Relaxed surfaces of Mg2GaPN4 (Pmn21)

Miller indices refer to the conventional cell with roughly a = 6.2 Å, b = 5.7 Å, c = 5.1 Å. A slab's termination, or an adsorbate's site, needn't be the most stable one. Unless it was free, the lattice is the bulk crystal's, which may come from another functional.

A (110) slab with H added as an adsorbate (4 Ga, 1 H, 8 Mg, 16 N and 4 P atoms, net moment 1 μB), relaxed in RPBE with the first 16 atoms held:
33
Lattice="5.1653 0 0 0 8.4745 0 0 0 21.8707" pbc="T T F"
N 1.96 8.465 6.036
Mg 2.665 6.582 6.268
Ga 0.125 8.133 6.268
N 4.693 6.288 6.36
Mg 0.043 2.862 6.899
N 4.265 1.047 7.064
N 2.031 2.575 7.055
P 2.555 1.058 7.193
P 0.044 5.874 7.924
N 1.715 5.91 7.933
Mg 2.577 4.084 8.3
N 4.684 4.314 8.269
N 2.155 0.478 8.792
Mg 5.146 0.524 9.001
N 4.612 6.961 9.053
Ga 2.622 7.076 9.238
Ga 0.021 3.667 10.115
N 2.005 3.812 10.336
Mg 2.57 1.79 10.448
N 4.725 1.812 10.571
N 2.107 6.448 11.084
Mg 5.164 6.659 11.058
P 2.641 4.899 11.389
N 4.292 4.84 11.454
P 5.121 1.199 12.177
N 1.653 1.256 12.283
N 4.595 8.149 12.271
Mg 2.609 7.945 12.401
N 2.059 4.463 12.974
Mg 0.051 4.01 13.061
N 4.495 2.2 13.342
Ga 2.6 2.339 13.635
H 2.437 5.095 13.688

A (110) slab with H added as an adsorbate (4 Ga, 1 H, 8 Mg, 16 N and 4 P atoms, net moment 1 μB), relaxed in RPBE with the first 16 atoms held:
33
Lattice="5.1653 0 0 0 8.4745 0 0 0 21.8707" pbc="T T F"
N 1.96 8.465 6.036
Mg 2.665 6.582 6.268
Ga 0.125 8.133 6.268
N 4.693 6.288 6.36
Mg 0.043 2.862 6.899
N 4.265 1.047 7.064
N 2.031 2.575 7.055
P 2.555 1.058 7.193
P 0.044 5.874 7.924
N 1.715 5.91 7.933
Mg 2.577 4.084 8.3
N 4.684 4.314 8.269
N 2.155 0.478 8.792
Mg 5.146 0.524 9.001
N 4.612 6.961 9.053
Ga 2.622 7.076 9.238
Ga 0.034 3.686 10.143
N 2.01 3.816 10.308
Mg 2.55 1.811 10.437
N 4.712 1.753 10.605
Mg 0.013 6.618 11.034
N 2.117 6.461 11.083
N 4.293 4.829 11.448
P 2.613 4.868 11.478
P 0.016 1.342 12.192
N 1.685 1.256 12.297
Mg 2.569 7.916 12.426
N 4.633 8.174 12.4
N 2.094 4.524 13.014
Mg 0.081 4.153 13.143
N 4.538 2.284 13.343
H 4.933 7.962 13.363
Ga 2.604 2.581 13.588

A (110) slab with H added as an adsorbate (4 Ga, 1 H, 8 Mg, 16 N and 4 P atoms, net moment 1 μB), relaxed in RPBE with the first 16 atoms held:
33
Lattice="5.1653 0 0 0 8.4745 0 0 0 21.8707" pbc="T T F"
N 1.96 8.465 6.036
Mg 2.665 6.582 6.268
Ga 0.125 8.133 6.268
N 4.693 6.288 6.36
Mg 0.043 2.862 6.899
N 4.265 1.047 7.064
N 2.031 2.575 7.055
P 2.555 1.058 7.193
P 0.044 5.874 7.924
N 1.715 5.91 7.933
Mg 2.577 4.084 8.3
N 4.684 4.314 8.269
N 2.155 0.478 8.792
Mg 5.146 0.524 9.001
N 4.612 6.961 9.053
Ga 2.622 7.076 9.238
Ga 0.058 3.719 10.126
N 2.028 3.815 10.294
Mg 2.564 1.801 10.437
N 4.722 1.833 10.573
N 2.105 6.446 11.093
Mg 5.161 6.666 11.072
N 4.296 4.841 11.442
P 2.614 4.868 11.46
P 0.002 1.22 12.106
N 1.667 1.258 12.273
N 4.59 8.199 12.298
Mg 2.591 7.916 12.454
N 2.104 4.466 12.992
Mg 0.078 4.226 13.133
N 4.473 2.329 13.172
Ga 2.535 2.563 13.512
H 2.171 2.365 15.036

A (110) slab (4 Ga, 8 Mg, 16 N and 4 P atoms), relaxed in RPBE with the first 16 atoms held:
32
Lattice="5.1653 0 0 0 8.4745 0 0 0 21.8707" pbc="T T F"
N 1.96 8.465 6.036
Mg 2.665 6.582 6.268
Ga 0.125 8.133 6.268
N 4.693 6.288 6.36
Mg 0.043 2.862 6.899
N 4.265 1.047 7.064
N 2.031 2.575 7.055
P 2.555 1.058 7.193
P 0.044 5.874 7.924
N 1.715 5.91 7.933
Mg 2.577 4.084 8.3
N 4.684 4.314 8.269
N 2.155 0.478 8.792
Mg 5.146 0.524 9.001
N 4.612 6.961 9.053
Ga 2.622 7.076 9.238
Ga 0.038 3.703 10.132
N 2.028 3.819 10.319
Mg 2.562 1.781 10.371
N 4.737 1.826 10.582
N 2.1 6.467 11.102
Mg 5.158 6.696 11.072
P 2.625 4.907 11.446
N 4.296 4.868 11.438
P 5.138 1.247 12.179
N 1.682 1.258 12.308
N 4.613 8.204 12.32
Mg 2.625 7.919 12.471
N 2.109 4.491 13.011
Ga 2.707 2.646 13.105
Mg 0.081 4.198 13.104
N 4.543 2.315 13.337

A (110) slab with CO added as an adsorbate (1 C, 4 Ga, 8 Mg, 16 N, 1 O and 4 P atoms), relaxed in r2SCAN with the first 16 atoms held:
34
Lattice="5.0755 0 0 0 8.3353 0 0 0 21.7582" pbc="T T F"
N 1.925 8.303 6.044
Mg 2.605 6.434 6.241
Ga 0.118 7.987 6.261
N 4.611 6.176 6.36
Mg 0.03 2.823 6.867
N 4.2 1.019 7.048
N 1.994 2.533 7.028
P 2.516 1.033 7.17
P 0.047 5.766 7.904
N 1.694 5.811 7.912
Mg 2.531 4.006 8.268
N 4.605 4.231 8.252
N 2.118 0.468 8.746
Mg 5.056 0.521 8.952
N 4.531 6.85 9.005
Ga 2.58 6.963 9.185
Ga 0.041 3.617 10.091
N 1.982 3.719 10.229
Mg 2.508 1.703 10.349
N 4.658 1.718 10.583
N 2.081 6.384 10.996
Mg 5.057 6.551 10.962
P 2.57 4.818 11.334
N 4.214 4.76 11.301
P 0.055 1.387 12.162
N 1.701 1.249 12.263
N 4.517 8.154 12.486
Mg 2.4 7.582 12.734
N 2.037 4.426 12.85
Ga 2.669 2.67 13.016
N 4.502 2.427 13.237
Mg 5.066 4.455 13.173
C 0.192 7.318 13.299
O 4.556 6.343 13.758

A (110) slab with CO added as an adsorbate (1 C, 4 Ga, 8 Mg, 16 N, 1 O and 4 P atoms), relaxed in r2SCAN with the first 16 atoms held:
34
Lattice="5.0755 0 0 0 8.3353 0 0 0 21.7582" pbc="T T F"
N 1.925 8.303 6.044
Mg 2.605 6.434 6.241
Ga 0.118 7.987 6.261
N 4.611 6.176 6.36
Mg 0.03 2.823 6.867
N 4.2 1.019 7.048
N 1.994 2.533 7.028
P 2.516 1.033 7.17
P 0.047 5.766 7.904
N 1.694 5.811 7.912
Mg 2.531 4.006 8.268
N 4.605 4.231 8.252
N 2.118 0.468 8.746
Mg 5.056 0.521 8.952
N 4.531 6.85 9.005
Ga 2.58 6.963 9.185
Ga 0.046 3.616 10.087
N 1.983 3.727 10.229
Mg 2.52 1.714 10.342
N 4.661 1.721 10.576
N 2.08 6.381 10.999
Mg 5.063 6.524 10.951
N 4.216 4.745 11.308
P 2.574 4.823 11.338
N 1.722 1.308 12.247
P 0.065 1.384 12.151
N 4.904 8.054 12.428
Mg 1.982 7.6 12.752
N 2.046 4.439 12.858
Ga 2.689 2.688 13.025
N 4.508 2.389 13.249
Mg 0 4.44 13.168
C 4.104 7.364 13.32
O 4.71 6.322 13.768

A (110) slab with CO added as an adsorbate (1 C, 4 Ga, 8 Mg, 16 N, 1 O and 4 P atoms), relaxed in r2SCAN with the first 16 atoms held:
34
Lattice="5.0755 0 0 0 8.3353 0 0 0 21.7582" pbc="T T F"
N 1.925 8.303 6.044
Mg 2.605 6.434 6.241
Ga 0.118 7.987 6.261
N 4.611 6.176 6.36
Mg 0.03 2.823 6.867
N 4.2 1.019 7.048
N 1.994 2.533 7.028
P 2.516 1.033 7.17
P 0.047 5.766 7.904
N 1.694 5.811 7.912
Mg 2.531 4.006 8.268
N 4.605 4.231 8.252
N 2.118 0.468 8.746
Mg 5.056 0.521 8.952
N 4.531 6.85 9.005
Ga 2.58 6.963 9.185
Ga 0.035 3.633 10.127
N 1.975 3.73 10.228
Mg 2.557 1.755 10.315
N 4.639 1.767 10.579
N 2.067 6.358 10.961
Mg 5.069 6.528 10.96
N 4.18 4.738 11.414
P 2.524 4.806 11.353
P 0.097 1.083 12.013
N 1.743 1.143 12.076
N 4.577 7.979 12.28
Mg 2.607 7.706 12.369
N 1.902 4.492 12.83
Ga 2.044 2.618 13.269
Mg 5.021 4.564 13.25
N 4.996 2.201 13.358
C 3.946 2.668 14.042
O 4.162 3.665 14.816

A (110) slab with CO added as an adsorbate (1 C, 4 Ga, 8 Mg, 16 N, 1 O and 4 P atoms), relaxed in r2SCAN with the first 16 atoms held:
34
Lattice="5.0755 0 0 0 8.3353 0 0 0 21.7582" pbc="T T F"
N 1.925 8.303 6.044
Mg 2.605 6.434 6.241
Ga 0.118 7.987 6.261
N 4.611 6.176 6.36
Mg 0.03 2.823 6.867
N 4.2 1.019 7.048
N 1.994 2.533 7.028
P 2.516 1.033 7.17
P 0.047 5.766 7.904
N 1.694 5.811 7.912
Mg 2.531 4.006 8.268
N 4.605 4.231 8.252
N 2.118 0.468 8.746
Mg 5.056 0.521 8.952
N 4.531 6.85 9.005
Ga 2.58 6.963 9.185
Ga 0.005 3.597 10.102
N 1.948 3.732 10.284
Mg 2.527 1.717 10.411
N 4.685 1.751 10.55
N 2.044 6.373 10.924
Mg 5.051 6.527 10.98
P 2.549 4.865 11.282
N 4.164 4.732 11.402
P 5.059 1.124 12.111
N 4.515 7.972 12.211
N 1.677 1.134 12.269
Mg 2.566 7.634 12.421
N 1.85 4.649 12.846
Mg 4.981 4.082 13.172
N 4.482 2.135 13.26
Ga 2.646 2.16 13.492
C 2.566 4.132 13.861
O 3.528 4.73 14.404

A (110) slab with CO added as an adsorbate (1 C, 4 Ga, 8 Mg, 16 N, 1 O and 4 P atoms), relaxed in r2SCAN with the first 16 atoms held:
34
Lattice="5.0755 0 0 0 8.3353 0 0 0 21.7582" pbc="T T F"
N 1.925 8.303 6.044
Mg 2.605 6.434 6.241
Ga 0.118 7.987 6.261
N 4.611 6.176 6.36
Mg 0.03 2.823 6.867
N 4.2 1.019 7.048
N 1.994 2.533 7.028
P 2.516 1.033 7.17
P 0.047 5.766 7.904
N 1.694 5.811 7.912
Mg 2.531 4.006 8.268
N 4.605 4.231 8.252
N 2.118 0.468 8.746
Mg 5.056 0.521 8.952
N 4.531 6.85 9.005
Ga 2.58 6.963 9.185
Ga 5.073 3.611 10.121
N 1.942 3.726 10.321
Mg 2.518 1.708 10.384
N 4.664 1.766 10.526
N 2.046 6.38 10.904
Mg 5.049 6.546 10.996
P 2.541 4.878 11.298
N 4.16 4.752 11.434
P 5.029 1.156 12.09
N 1.643 1.132 12.229
N 4.468 8.007 12.21
Mg 2.513 7.638 12.418
N 1.844 4.899 12.873
N 4.456 2.202 13.208
Ga 2.645 2.235 13.339
Mg 4.82 4.193 13.285
C 1.901 4.005 13.872
O 1.086 4.151 14.834

A (110) slab (4 Ga, 8 Mg, 16 N and 4 P atoms), relaxed in r2SCAN with the first 16 atoms held:
32
Lattice="5.0755 0 0 0 8.3353 0 0 0 21.7582" pbc="T T F"
N 1.925 8.303 6.044
Mg 2.605 6.434 6.241
Ga 0.118 7.987 6.261
N 4.611 6.176 6.36
Mg 0.03 2.823 6.867
N 4.2 1.019 7.048
N 1.994 2.533 7.028
P 2.516 1.033 7.17
P 0.047 5.766 7.904
N 1.694 5.811 7.912
Mg 2.531 4.006 8.268
N 4.605 4.231 8.252
N 2.118 0.468 8.746
Mg 5.056 0.521 8.952
N 4.531 6.85 9.005
Ga 2.58 6.963 9.185
Ga 0.042 3.635 10.074
Mg 2.517 1.742 10.307
N 1.994 3.749 10.253
N 4.655 1.794 10.514
N 2.068 6.368 11.006
Mg 5.068 6.592 10.99
N 4.232 4.788 11.346
P 2.585 4.832 11.355
P 5.052 1.228 12.089
N 1.661 1.244 12.211
N 4.53 8.064 12.233
Mg 2.567 7.775 12.393
N 2.074 4.423 12.899
Ga 2.654 2.611 12.999
Mg 0.068 4.163 13.019
N 4.461 2.294 13.215

A (110) slab (6 Ga, 12 Mg, 24 N and 6 P atoms), relaxed in r2SCAN+rVV10:
48
Lattice="5.0657 0 0 0 8.3211 0 0 0 25.8939" pbc="T T F"
N 1.92 8.281 7.284
Mg 2.593 6.413 7.494
Ga 0.114 7.963 7.5
N 4.596 6.154 7.62
Mg 0.023 2.825 8.098
N 4.193 1.014 8.283
N 1.988 2.529 8.263
P 2.508 1.028 8.411
P 0.043 5.749 9.165
N 1.688 5.807 9.172
Mg 2.519 4.001 9.508
N 4.594 4.211 9.508
N 2.115 0.473 9.987
Mg 5.056 0.517 10.167
N 4.52 6.841 10.264
Ga 2.568 6.952 10.455
Ga 0.04 3.605 11.333
Mg 2.525 1.776 11.543
N 1.974 3.751 11.475
N 4.614 1.727 11.756
Mg 0.004 6.56 12.227
N 2.082 6.349 12.289
P 2.585 4.782 12.599
N 4.226 4.761 12.569
P 0.052 1.28 13.295
N 1.693 1.301 13.325
N 4.615 8.034 13.605
Mg 2.537 7.823 13.667
N 2.081 4.335 14.138
N 4.507 2.311 14.419
Mg 5.058 4.286 14.351
Ga 2.573 2.457 14.561
Ga 0.036 7.431 15.439
N 1.988 7.541 15.63
Mg 2.523 5.545 15.727
N 4.648 5.589 15.907
N 2.061 1.851 16.386
Mg 5.052 2.061 16.386
P 2.576 0.313 16.729
N 4.221 0.255 16.722
P 5.041 5.033 17.483
N 4.521 3.532 17.631
N 1.66 5.047 17.611
Mg 2.555 3.237 17.796
N 2.063 8.229 18.274
Ga 2.647 6.42 18.394
Mg 0.06 7.969 18.4
N 4.452 6.102 18.61

A (230) slab (14 Ga, 28 Mg, 56 N and 14 P atoms), relaxed in r2SCAN+rVV10:
112
Lattice="5.0657 0 0 0 21.5631 0 0 0 27.0912" pbc="T T F"
Mg 2.606 20.601 7.204
N 4.597 20.295 7.29
N 1.914 0.895 7.399
Ga 0.113 0.515 7.561
N 4.192 1.719 8.59
P 2.51 1.707 8.717
N 4.64 17.958 8.742
P 0.047 19.532 8.69
N 1.706 19.63 8.709
Mg 0.022 3.525 8.777
N 1.987 3.204 8.889
Mg 2.586 7.155 8.879
Mg 2.633 17.904 8.85
N 4.589 6.88 8.954
N 1.91 9.025 9.026
Ga 0.104 8.678 9.178
N 4.537 20.419 9.998
N 2.116 0.836 10.145
N 4.18 9.876 10.208
Ga 2.584 20.515 10.213
Mg 5.055 0.837 10.328
P 2.496 9.865 10.332
Mg 0.005 11.696 10.33
Mg 2.519 4.414 10.386
N 4.59 4.615 10.427
P 0.037 6.19 10.393
N 1.682 6.247 10.414
Ga 0.038 16.981 10.375
N 1.968 11.363 10.456
N 4.625 15.07 10.489
Mg 2.607 15.209 10.505
N 1.982 17.119 10.581
N 4.515 7.05 11.684
N 2.107 9.025 11.783
N 4.232 17.906 11.846
Mg 2.523 1.828 11.917
Ga 2.562 7.124 11.893
P 0.019 14.379 11.929
P 2.599 17.934 11.906
N 2.087 19.525 11.881
Mg 0.005 19.744 11.863
Mg 5.045 9.032 11.965
Mg 2.496 12.549 11.975
N 4.565 12.787 11.964
N 1.662 14.385 12.014
N 4.614 1.734 12.113
Ga 0.037 3.661 12.091
N 1.972 3.78 12.261
N 4.478 15.179 13.242
N 2.074 17.206 13.321
P 0.051 0.98 13.525
N 4.225 4.558 13.529
Ga 2.55 15.262 13.464
Mg 5.049 17.121 13.518
Mg 2.532 20.719 13.53
N 4.616 20.94 13.508
N 1.692 0.993 13.562
P 2.583 4.57 13.566
N 2.083 6.173 13.583
Mg 5.065 6.394 13.561
Mg 2.516 9.992 13.573
Ga 0.017 11.851 13.627
N 4.607 9.907 13.771
N 1.945 11.935 13.849
N 4.505 1.77 14.83
Ga 2.57 1.89 15
N 2.081 3.816 14.978
N 4.195 12.728 15.077
N 2.032 14.327 15.127
Mg 5.029 14.564 15.116
Mg 2.512 18.081 15.126
Mg 5.056 3.722 15.174
Mg 2.538 7.369 15.228
N 4.62 7.588 15.211
P 0.066 9.18 15.185
N 1.699 9.207 15.246
P 2.552 12.734 15.162
Ga 0.029 19.989 15.198
N 4.64 18.088 15.308
N 1.982 20.063 15.407
N 4.515 9.995 16.51
Mg 0.074 11.904 16.586
N 2.092 12.043 16.603
N 4.5 15.75 16.635
N 2.057 0.935 16.664
Mg 5.051 1.136 16.705
Ga 2.57 10.132 16.716
P 2.57 20.924 16.698
N 4.215 20.866 16.677
Mg 2.523 4.713 16.763
Mg 2.538 15.417 16.761
P 5.029 17.249 16.759
N 4.648 4.715 16.946
Ga 0.051 6.598 16.878
N 1.648 17.238 16.884
N 2.004 6.694 17.093
Ga 2.637 18.435 17.913
N 4.442 18.088 18.066
N 2.056 20.233 18.137
N 4.519 2.346 18.202
Mg 0.1 9.21 18.241
Mg 0.053 19.958 18.212
Mg 2.555 2.025 18.314
N 2.107 9.156 18.349
P 5.043 3.844 18.375
N 4.239 7.483 18.382
P 2.58 7.581 18.402
N 1.659 3.831 18.501
Ga 2.646 5.036 19.53
N 4.447 4.655 19.692
N 2.064 6.818 19.802
Mg 0.074 6.512 19.887

A (010) slab (4 Ga, 8 Mg, 16 N and 4 P atoms), relaxed in r2SCAN+rVV10:
32
Lattice="5.0657 0 0 0 6.132 0 0 0 23.6495" pbc="T T F"
N 4.611 1.38 7.251
Mg 2.607 1.514 7.331
Mg 2.607 4.618 7.331
N 4.611 4.752 7.251
P 0.013 0 8.045
Ga 0.012 3.066 8.138
N 1.67 0 8.156
N 1.954 3.066 8.409
N 4.485 0 9.618
Ga 2.558 0 9.872
N 4.209 3.066 9.883
P 2.58 3.066 9.956
Mg 5.05 1.519 10.848
N 2.063 1.704 10.78
N 2.063 4.428 10.78
Mg 5.05 4.613 10.848
Mg 2.518 1.547 12.801
Mg 2.518 4.585 12.801
N 4.596 1.362 12.869
N 4.596 4.77 12.869
P 0.047 0 13.694
N 1.676 0 13.767
Ga 0.025 3.066 13.777
N 1.952 3.066 14.032
N 4.487 0 15.241
Ga 2.545 0 15.512
N 4.203 3.066 15.494
P 2.546 3.066 15.605
Mg 0.075 1.552 16.318
Mg 0.075 4.58 16.318
N 2.078 1.686 16.399
N 2.078 4.446 16.399

A (120) slab (8 Ga, 16 Mg, 32 N and 8 P atoms), relaxed in r2SCAN+rVV10:
64
Lattice="5.0657 0 0 0 13.4923 0 0 0 25.3671" pbc="T T F"
Mg 2.599 13.091 7.245
N 4.589 12.781 7.298
N 1.905 1.419 7.642
Ga 0.103 1.03 7.763
N 4.635 10.3 8.47
Mg 2.63 10.237 8.571
P 0.041 11.868 8.604
N 1.699 11.965 8.637
N 4.18 2.108 8.921
P 2.498 2.084 9.04
Mg 0.006 3.896 9.268
N 1.968 3.552 9.359
N 4.624 7.238 9.844
Mg 2.607 7.376 9.882
Ga 0.035 9.145 9.976
N 4.531 12.598 10.008
N 1.979 9.26 10.198
Ga 2.577 12.671 10.232
N 2.107 1.062 10.371
Mg 5.046 1.039 10.551
Mg 2.497 4.551 11.003
N 4.565 4.787 11.019
P 0.018 6.371 11.185
N 1.661 6.367 11.273
N 4.231 9.89 11.547
P 2.598 9.909 11.611
N 2.087 11.495 11.783
Mg 0.001 11.715 11.789
Mg 2.515 1.809 12.263
N 4.606 1.696 12.445
Ga 0.016 3.645 12.548
N 4.476 7.003 12.586
N 1.943 3.702 12.781
Ga 2.549 7.06 12.82
N 2.073 9.009 12.922
Mg 5.048 8.896 13.104
Mg 2.534 12.483 13.578
N 4.62 12.703 13.584
P 0.065 0.796 13.756
N 1.698 0.815 13.82
N 4.194 4.339 14.095
P 2.551 4.334 14.182
N 2.032 5.918 14.348
Mg 5.03 6.154 14.364
Mg 2.513 9.666 14.817
N 4.64 9.643 14.996
Ga 0.044 11.527 15.135
N 4.512 1.445 15.169
Ga 2.568 1.561 15.391
N 1.998 11.6 15.359
Mg 0.074 3.33 15.485
N 2.091 3.467 15.523
N 4.5 7.153 16.008
Mg 2.539 6.809 16.099
P 5.03 8.622 16.327
N 1.648 8.597 16.446
N 4.232 12.233 16.73
Mg 0.097 0.468 16.796
P 2.574 12.33 16.763
N 2.102 0.406 16.897
Ga 2.636 9.676 17.604
N 4.438 9.286 17.725
Mg 0.066 11.106 18.122
N 2.056 11.417 18.069

A (110) slab (10 Ga, 20 Mg, 40 N and 10 P atoms), relaxed in r2SCAN+rVV10 with the first 32 atoms held:
80
Lattice="5.0657 0 0 0 8.3211 0 0 0 34.1841" pbc="T T F"
P 0.045 1.276 13.302
N 1.685 1.311 13.339
N 4.61 8.026 13.61
Mg 2.529 7.831 13.663
N 2.078 4.344 14.131
Mg 5.062 4.274 14.321
N 4.499 2.311 14.43
Ga 2.563 2.457 14.589
Ga 0.03 7.407 15.45
N 1.967 7.553 15.609
Mg 2.529 5.59 15.718
N 4.61 5.52 15.908
N 2.078 1.838 16.429
Mg 5.062 2.033 16.376
N 4.218 0.232 16.7
P 2.578 0.267 16.737
P 0.045 5.078 17.447
N 1.685 5.113 17.485
Mg 2.529 3.312 17.808
N 4.61 3.507 17.755
N 2.078 8.146 18.276
Mg 5.062 8.076 18.466
N 4.499 6.113 18.575
Ga 2.563 6.259 18.734
Ga 0.03 2.888 19.595
N 1.967 3.034 19.754
Mg 2.529 1.072 19.863
N 4.61 1.002 20.053
Mg 5.062 5.835 20.521
N 2.078 5.64 20.574
N 4.218 4.035 20.845
P 2.578 4.069 20.882
N 1.914 8.282 7.285
Mg 2.588 6.414 7.491
Ga 0.109 7.963 7.499
N 4.591 6.153 7.615
Mg 0.018 2.824 8.091
N 4.187 1.015 8.284
N 1.983 2.531 8.256
P 2.503 1.031 8.41
P 0.038 5.749 9.16
N 1.682 5.808 9.168
Mg 2.514 4.001 9.504
N 4.588 4.21 9.501
N 2.109 0.478 9.988
Mg 5.048 0.519 10.167
N 4.514 6.842 10.257
Ga 2.562 6.954 10.452
Ga 0.034 3.603 11.325
N 1.967 3.751 11.468
Mg 2.516 1.778 11.552
N 4.607 1.724 11.765
Mg 5.064 6.562 12.221
N 2.078 6.351 12.283
P 2.579 4.783 12.594
N 4.219 4.761 12.556
P 0.046 0.562 21.59
N 1.687 0.584 21.628
N 4.611 7.315 21.901
Mg 2.531 7.105 21.963
N 2.075 3.622 22.419
Mg 5.049 3.567 22.632
N 4.5 1.594 22.716
Ga 2.567 1.742 22.859
Ga 0.029 6.712 23.732
N 1.981 6.824 23.927
Mg 2.515 4.826 24.017
N 4.642 4.867 24.196
N 2.055 1.136 24.683
Mg 5.047 1.344 24.68
P 2.571 7.918 25.024
N 4.215 7.858 25.016
P 5.036 4.315 25.774
N 4.516 2.814 25.928
N 1.654 4.33 25.9
Mg 2.551 2.521 26.093
N 2.058 7.514 26.569
Ga 2.641 5.703 26.685
Mg 0.055 7.252 26.693
N 4.447 5.384 26.899
